Relaxed surfaces of BiNiSe (P213)

Miller indices refer to the conventional cell with roughly a = 6.2 Å. A slab's termination, or an adsorbate's site, needn't be the most stable one. Unless it was free, the lattice is the bulk crystal's, which may come from another functional.

A (201) slab (16 Bi, 16 Ni and 16 Se atoms, net moment 0.1 μB), relaxed in r2SCAN:
48
Lattice="6.2195 0 0 0 13.9072 0 0 0 25.4878" pbc="T T F"
Se 2.065 1.206 8.094
Bi 2.817 11.813 8.101
Se 3.707 4.566 8.32
Bi 4.638 8.096 8.287
Se 5.767 12.675 8.431
Ni 4.068 0.24 8.467
Ni 1.626 3.414 8.678
Bi 0.568 5.764 8.757
Bi 5.396 2.446 8.957
Se 0.796 9.41 8.956
Ni 4.907 10.605 9.126
Ni 1.506 13.411 9.837
Ni 4.486 6.127 10.079
Se 2.207 6.602 10.926
Se 3.743 10.049 11.032
Bi 3.846 13.678 11.013
Bi 2.416 3.223 11.093
Ni 1.565 8.96 11.183
Ni 4.798 2.207 11.538
Bi 0.677 11.482 11.463
Se 0.788 1.011 11.668
Se 5.41 4.552 11.772
Bi 5.405 7.929 11.755
Ni 4.509 11.641 12.718
Ni 1.399 5.048 12.77
Bi 2.296 8.76 13.733
Se 2.3 12.136 13.716
Se 3.898 1.771 13.819
Ni 1.689 0.575 13.95
Bi 3.786 5.207 14.025
Ni 4.674 7.728 14.304
Bi 5.526 13.466 14.395
Bi 0.736 3.01 14.475
Se 0.633 6.64 14.456
Se 5.317 10.087 14.562
Ni 1.376 10.562 15.409
Ni 4.615 3.278 15.651
Ni 1.797 6.083 16.362
Bi 2.286 0.335 16.531
Se 3.906 7.279 16.532
Bi 3.677 10.925 16.731
Ni 4.736 13.275 16.81
Ni 0.958 2.541 17.021
Se 2.657 4.014 17.056
Bi 1.529 8.592 17.201
Se 0.597 12.122 17.168
Se 5.174 1.575 17.394
Bi 5.927 4.876 17.387

A (110) slab (12 Bi, 12 Ni and 12 Se atoms, net moment 0.8 μB), relaxed in r2SCAN with the first 12 atoms held:
36
Lattice="6.2195 0 0 0 8.7957 0 0 0 26.6426" pbc="T T F"
Bi 0.715 4.398 11.628
Bi 3.825 6.597 11.805
Bi 2.395 1.188 12.816
Ni 4.555 4.243 12.816
Se 0.78 7.699 12.816
Ni 4.774 0 12.971
Se 5.44 2.199 13.918
Se 2.33 4.398 13.912
Ni 1.664 6.597 14.86
Ni 1.445 2.354 15.015
Bi 5.505 5.409 15.015
Se 3.889 7.693 15.015
Bi 0.461 8.775 7.147
Bi 4.541 2.078 7.308
Se 0.929 3.388 8.517
Bi 2.631 5.603 8.488
Ni 4.532 8.628 8.648
Ni 4.944 4.245 8.874
Se 2.256 0.042 9.362
Se 5.472 6.57 9.488
Ni 1.678 2.2 10.499
Ni 1.512 6.772 10.598
Bi 5.524 1.042 10.705
Se 3.842 3.277 10.683
Bi 0.696 8.794 16.077
Bi 3.805 2.061 16.331
Se 0.667 3.376 17.123
Bi 2.325 5.614 17.2
Ni 4.7 4.369 17.317
Ni 4.596 8.495 17.319
Ni 0.911 7.458 18.279
Ni 1.801 1.861 18.38
Se 5.186 6.391 18.479
Se 2.709 8.634 18.939
Se 3.72 3.093 19.101
Bi 5.795 0.928 19.362

A (210) slab (16 Bi, 16 Ni and 16 Se atoms, net moment 0.9 μB), relaxed in r2SCAN:
48
Lattice="6.2195 0 0 0 13.9072 0 0 0 24.8965" pbc="T T F"
Se 1.937 7.271 7.306
Se 0.501 10.809 7.615
Bi 0.607 2.81 7.786
Bi 2.463 12.828 7.997
Ni 1.54 5.185 8.112
Bi 4.103 4.582 8.443
Bi 5.435 7.655 8.358
Ni 4.753 11.761 8.649
Ni 1.515 9.009 8.895
Ni 4.611 2.091 9.118
Se 5.602 13.846 9.139
Se 3.753 9.845 9.293
Se 2.371 1.822 9.853
Se 0.817 5.184 10.272
Ni 1.505 13.434 10.346
Ni 4.839 6.166 10.55
Bi 0.713 10.849 10.606
Bi 2.405 7.367 10.794
Bi 3.9 12.808 11.222
Bi 5.579 2.426 11.472
Ni 4.527 10.226 11.604
Ni 1.738 3.539 11.71
Se 5.503 7.983 12.052
Se 3.911 4.517 12.189
Se 0.802 13.562 12.708
Se 2.393 10.096 12.844
Ni 4.848 0.633 13.186
Ni 1.417 7.853 13.293
Bi 2.469 1.746 13.425
Bi 0.791 5.271 13.674
Bi 5.515 10.713 14.102
Bi 3.822 7.231 14.291
Ni 1.729 11.913 14.346
Ni 4.615 4.645 14.55
Se 3.926 12.895 14.625
Se 5.481 2.35 15.043
Se 0.643 8.235 15.603
Ni 1.501 2.081 15.778
Se 2.492 4.234 15.758
Ni 4.625 9.071 16.001
Ni 1.643 6.319 16.247
Bi 2.326 10.424 16.539
Bi 0.993 13.498 16.454
Ni 4.65 12.895 16.784
Bi 5.573 5.251 16.899
Bi 3.716 1.362 17.11
Se 3.611 7.271 17.281
Se 5.046 10.808 17.591
